Relaxed structures: ZnTe/CdS on InP(110)

Each layer is strained to the substrate's lattice, and an alloy is one quasirandom cell.

A superlattice of the two layers (Cd8S8Te8Zn8), relaxed in r2SCAN:
32
Lattice="4.1613 0 0 0 5.885 0 0 0 34.2024" pbc="T T T"
Zn 4.16 0.194 1.032
Te 2.079 4.528 1.154
Te 4.158 1.583 3.28
Zn 2.078 3.129 3.356
Zn 4.158 0.192 5.5
Te 2.077 4.536 5.552
Te 4.159 1.59 7.723
Zn 2.078 3.128 7.761
Zn 4.16 0.187 9.932
Te 2.079 4.535 9.967
Te 0 1.596 12.139
Zn 2.081 3.136 12.188
Zn 0.002 0.186 14.331
Te 2.082 4.525 14.411
Te 0.002 1.585 16.536
Zn 2.083 3.137 16.662
S 2.082 4.288 18.674
Cd 0.002 5.751 18.728
Cd 2.082 2.777 20.733
S 0.002 1.322 20.807
S 2.082 4.252 22.816
Cd 0.002 5.716 22.869
S 0.001 1.313 24.93
Cd 2.082 2.779 24.889
S 2.082 4.255 26.963
Cd 0.001 5.722 27.004
Cd 2.082 2.773 29.024
S 0.001 1.31 29.078
S 2.081 4.265 31.087
Cd 0 5.719 31.161
S 4.161 1.344 33.221
Cd 2.08 2.808 33.166
